Relaxed structures: Pm-3m LaAlO3(110) on F-43m AlSb(110)

4 cells of LaAlO3(110) on 3 of AlSb(110), with [001] along [1-1-2]; the film is strained by +0.0% and +0.0% in the plane and +0.1% along its normal. The learned potential PET-MAD placed the film on the substrate, for up to three pairs of terminations. DFT then relaxed up to 6 Å on each side of the interface, with the rest of the substrate held and the rest of the film rigid, and the same atoms of each slab alone.

The interface (61 Al, 28 La, 84 O and 33 Sb atoms), relaxed in r2SCAN+rVV10:
206
Lattice="4.3594 6.1652 0 -8.7189 6.1652 0 0 0 56" pbc="T T F"
Sb -2.184 1.735 7.142
Sb -6.543 7.9 7.142
Sb -2.184 7.9 7.142
Al -0.007 0.486 7.953
Al -4.366 6.652 7.953
Al -0.007 6.652 7.953
Al -2.177 3.056 9.47
Al -6.537 9.221 9.47
Al -2.177 9.221 9.47
Sb -4.357 4.606 9.609
Sb 0.002 4.606 9.609
Sb -4.357 10.772 9.609
Sb -2.178 1.57 11.723
Sb -6.538 7.736 11.723
Sb -2.178 7.736 11.723
Al -0.001 0.02 11.768
Al -4.36 6.186 11.768
Al -0.001 6.186 11.768
Al -2.18 3.083 13.925
Al 2.18 3.083 13.925
Sb -4.359 4.624 13.925
Sb 0 4.624 13.925
Al -2.18 9.248 13.925
Sb -4.359 10.789 13.925
Al 0 0 16.105
Sb -2.18 1.541 16.105
Al -4.359 6.165 16.105
Al 0 6.165 16.105
Sb -6.539 7.707 16.105
Sb -2.18 7.707 16.105
Al -2.18 3.083 18.285
Al 2.18 3.083 18.285
Sb -4.359 4.624 18.285
Sb 0 4.624 18.285
Al -2.18 9.248 18.285
Sb -4.359 10.789 18.285
Al 0 0 20.465
Sb -2.18 1.541 20.465
Al -4.359 6.165 20.465
Al 0 6.165 20.465
Sb -6.539 7.707 20.465
Sb -2.18 7.707 20.465
Al -2.18 3.083 22.644
Al 2.18 3.083 22.644
Sb -4.359 4.624 22.644
Sb 0 4.624 22.644
Al -2.18 9.248 22.644
Sb -4.359 10.789 22.644
Al 0.009 0.022 24.822
Al -0.064 6.172 24.793
Sb -6.48 7.658 24.777
Sb -2.195 7.741 24.784
Al -4.311 6.114 24.881
Sb 2.127 7.684 24.864
Al 2.202 3.168 26.817
Sb -0.086 4.421 26.788
Al -2.036 9.294 26.924
Sb -4.279 10.793 26.989
Al -2.345 3.01 27.096
Sb -4.359 4.785 27.229
Sb -1.769 7.514 28.812
Al 0.058 0.156 29.038
Al 0.029 5.572 29.111
Al -4.299 6.902 29.064
Sb -6.644 8.156 29.142
Sb 1.974 7.509 29.284
O -0.016 4.506 30.547
O -4.377 11.915 30.706
O -4.208 6.993 30.857
O -1.874 10.303 30.928
La 2.304 4.956 31.825
La 0.084 1.887 31.898
O -2.24 3.546 31.928
La -2.231 8.197 31.873
O -4.353 9.549 31.948
Al -3.195 11.132 31.88
La -4.439 4.965 32.013
Al -0.986 4.994 31.998
O 0.015 6.631 32.011
Al -5.353 7.979 31.981
Al 1.16 8.091 31.989
O -6.581 6.601 32.117
O -6.589 8.979 33.04
O -2.184 5.844 33.132
O 2.318 7.3 33.111
O 0.009 8.872 33.201
O -0.024 4.225 33.294
O -4.367 11.856 33.27
O -4.409 7.355 33.419
O -2.215 10.414 33.42
O 0.073 1.889 34.539
La -2.145 3.478 34.605
Al 1.121 3.466 34.565
O -4.298 4.975 34.608
O 2.168 5.023 34.574
La -6.529 6.504 34.617
Al 3.314 6.518 34.563
Al -3.237 6.551 34.602
La 0.014 6.552 34.576
La -4.316 9.635 34.582
Al -1.072 9.613 34.632
O -2.13 8.066 34.652
O 0.049 4.179 35.949
O -2.095 5.723 35.864
O 2.214 7.339 35.869
O -6.468 8.834 35.857
O 0.053 8.839 35.91
O -4.345 11.934 35.943
O -4.278 7.257 36.005
O -2.118 10.384 35.991
La 0.033 1.913 37.265
O -2.147 3.453 37.265
La -4.326 4.995 37.265
Al -1.058 4.995 37.265
La 2.213 4.995 37.265
O -6.506 6.536 37.265
O 0.033 6.536 37.265
Al -5.418 8.078 37.265
La -2.147 8.078 37.265
Al 1.122 8.078 37.265
O -4.326 9.619 37.265
Al -3.238 11.16 37.265
O 0.031 4.225 38.601
O -2.147 5.766 38.602
O -4.328 7.308 38.601
O 2.211 7.308 38.601
O -6.506 8.849 38.602
O 0.033 8.849 38.602
O -2.148 10.39 38.601
O -4.327 11.931 38.602
O 0.033 1.912 39.937
La -2.147 3.454 39.938
Al 1.122 3.454 39.937
O -4.326 4.995 39.937
O 2.213 4.995 39.937
La -6.506 6.537 39.938
Al -3.238 6.536 39.937
La 0.033 6.537 39.938
Al 3.301 6.537 39.937
O -2.147 8.077 39.937
La -4.326 9.619 39.938
Al -1.058 9.619 39.937
O 0.033 4.225 41.275
O -2.148 5.766 41.273
O -4.327 7.307 41.275
O 2.212 7.307 41.275
O -6.508 8.849 41.273
O 0.031 8.849 41.273
O -2.147 10.39 41.275
O -4.328 11.932 41.273
La 0.033 1.913 42.61
O -2.147 3.453 42.61
La -4.326 4.995 42.61
Al -1.058 4.995 42.61
La 2.213 4.995 42.61
O -6.506 6.536 42.61
O 0.033 6.536 42.61
Al -5.418 8.078 42.61
La -2.147 8.078 42.61
Al 1.122 8.078 42.61
O -4.326 9.619 42.61
Al -3.238 11.16 42.61
O 0.082 4.188 43.876
O -4.277 7.27 43.876
O 2.262 7.27 43.876
O -2.097 10.353 43.876
O -2.108 5.739 43.992
O -6.468 8.822 43.992
O 0.071 8.822 43.992
O -4.288 11.904 43.992
O 0.051 1.899 45.283
La -2.165 3.472 45.262
Al 1.126 3.451 45.284
O -4.308 4.981 45.283
O 2.231 4.981 45.283
Al -3.233 6.534 45.284
Al 3.306 6.534 45.284
La -6.524 6.555 45.262
La 0.015 6.555 45.262
O -2.128 8.064 45.283
La -4.345 9.637 45.262
Al -1.053 9.616 45.284
O -0.052 4.285 46.444
O -4.412 7.367 46.444
O 2.128 7.367 46.444
O -2.232 10.45 46.444
O -2.19 5.795 46.757
O -6.549 8.878 46.757
O -0.01 8.878 46.757
O -4.369 11.96 46.757
Al -0.927 4.904 47.894
Al -5.286 7.987 47.894
Al 1.253 7.987 47.894
Al -3.107 11.069 47.894
La -0.016 1.951 48.005
La -4.376 5.034 48.005
La 2.163 5.034 48.005
La -2.196 8.116 48.005
O -2.257 3.532 48.065
O -6.616 6.615 48.065
O -0.077 6.615 48.065
O -4.437 9.697 48.065
O 0.295 4.037 48.969
O -4.064 7.12 48.969
O 2.475 7.12 48.969
O -1.885 10.203 48.969

The strained slab of Pm-3m LaAlO3(110) alone (28 Al, 28 La and 84 O atoms), relaxed in r2SCAN+rVV10:
140
Lattice="4.3594 6.1652 0 -8.7189 6.1652 0 0 0 32" pbc="T T F"
O -1.951 9.367 6.907
O -4.586 11.231 6.943
O 0.303 3.149 7.01
O -4.1 6.262 7.018
O -2.292 2.471 7.748
O 0.076 5.82 7.747
La 0.084 0.966 7.939
La 2.291 4.082 7.939
La -4.468 4.177 7.906
La -2.257 7.306 7.904
Al -3.265 10.297 7.866
Al -0.895 4.001 8.031
O -6.526 5.737 8.044
O -4.414 8.725 8.042
Al -5.283 7.098 8.139
Al 1.111 7.2 8.23
O -2.187 4.91 9.007
O 2.301 6.358 9.217
O -6.618 8.043 9.154
O 0.045 7.953 9.389
O -2.159 9.512 9.424
O -4.242 10.987 9.496
O -0.12 3.449 9.559
O -4.43 6.497 9.591
O 0.02 1.041 10.686
La -2.147 2.592 10.747
Al 1.117 2.573 10.682
O -4.272 4.095 10.689
O 2.197 4.117 10.688
La -6.546 5.612 10.69
La 0.011 5.644 10.748
Al 3.325 5.635 10.687
Al -3.253 5.664 10.703
O -2.114 7.147 10.692
Al -1.063 8.738 10.695
La -4.302 8.785 10.69
O -2.06 4.819 11.921
O 2.171 6.452 11.966
O -6.451 7.923 11.953
O -2.149 9.507 12.047
O 0.094 3.296 12.119
O 0.017 7.976 12.054
O -4.372 11.079 12.103
O -4.227 6.351 12.154
La 0.034 1.027 13.377
O -2.145 2.568 13.377
La -4.325 4.11 13.377
Al -1.057 4.11 13.376
La 2.214 4.11 13.377
O -6.505 5.65 13.377
O 0.034 5.65 13.377
Al -5.416 7.192 13.376
La -2.145 7.192 13.377
Al 1.123 7.192 13.376
O -4.325 8.733 13.377
Al -3.237 10.275 13.376
O 0.033 3.34 14.713
O -2.146 4.88 14.714
O -4.327 6.422 14.713
O 2.212 6.422 14.713
O -6.505 7.963 14.714
O 0.034 7.963 14.714
O -2.147 9.505 14.713
O -4.325 11.046 14.714
O 0.034 1.026 16.049
La -2.145 2.568 16.049
Al 1.123 2.568 16.049
O -4.325 4.109 16.049
O 2.214 4.109 16.049
La -6.505 5.651 16.049
Al -3.237 5.651 16.049
La 0.034 5.651 16.049
Al 3.302 5.651 16.049
O -2.145 7.192 16.049
La -4.325 8.734 16.049
Al -1.057 8.733 16.049
O 0.034 3.339 17.386
O -2.147 4.881 17.385
O -4.325 6.422 17.386
O 2.214 6.422 17.386
O -6.507 7.963 17.385
O 0.033 7.963 17.385
O -2.146 9.504 17.386
O -4.327 11.046 17.385
La 0.034 1.027 18.722
O -2.145 2.568 18.721
La -4.325 4.11 18.722
Al -1.057 4.11 18.721
La 2.214 4.11 18.722
O -6.505 5.65 18.721
O 0.034 5.65 18.721
Al -5.416 7.192 18.721
La -2.145 7.192 18.722
Al 1.123 7.192 18.721
O -4.325 8.733 18.721
Al -3.237 10.275 18.721
O 0.083 3.302 19.988
O -4.276 6.385 19.988
O 2.263 6.385 19.988
O -2.096 9.467 19.988
O -2.107 4.854 20.104
O -6.467 7.936 20.104
O 0.073 7.936 20.104
O -4.287 11.019 20.104
O 0.053 1.013 21.395
La -2.164 2.587 21.373
Al 1.127 2.566 21.396
O -4.307 4.096 21.395
O 2.232 4.096 21.395
Al -3.232 5.648 21.396
Al 3.307 5.648 21.396
La -6.523 5.669 21.373
La 0.016 5.669 21.373
O -2.127 7.178 21.395
Al -1.052 8.731 21.396
La -4.343 8.752 21.373
O -0.051 3.399 22.555
O -4.41 6.481 22.555
O 2.129 6.481 22.555
O -2.231 9.564 22.555
O -2.189 4.91 22.869
O -6.548 7.992 22.869
O -0.009 7.992 22.869
O -4.368 11.075 22.869
Al -0.926 4.018 24.005
Al -5.285 7.101 24.005
Al 1.254 7.101 24.005
Al -3.105 10.184 24.005
La -0.015 1.065 24.117
La -4.374 4.148 24.117
La 2.165 4.148 24.117
La -2.195 7.231 24.117
O -2.256 2.647 24.176
O -6.615 5.729 24.176
O -0.076 5.729 24.176
O -4.436 8.812 24.176
O 0.296 3.152 25.081
O -4.063 6.234 25.081
O 2.476 6.234 25.081
O -1.883 9.317 25.081
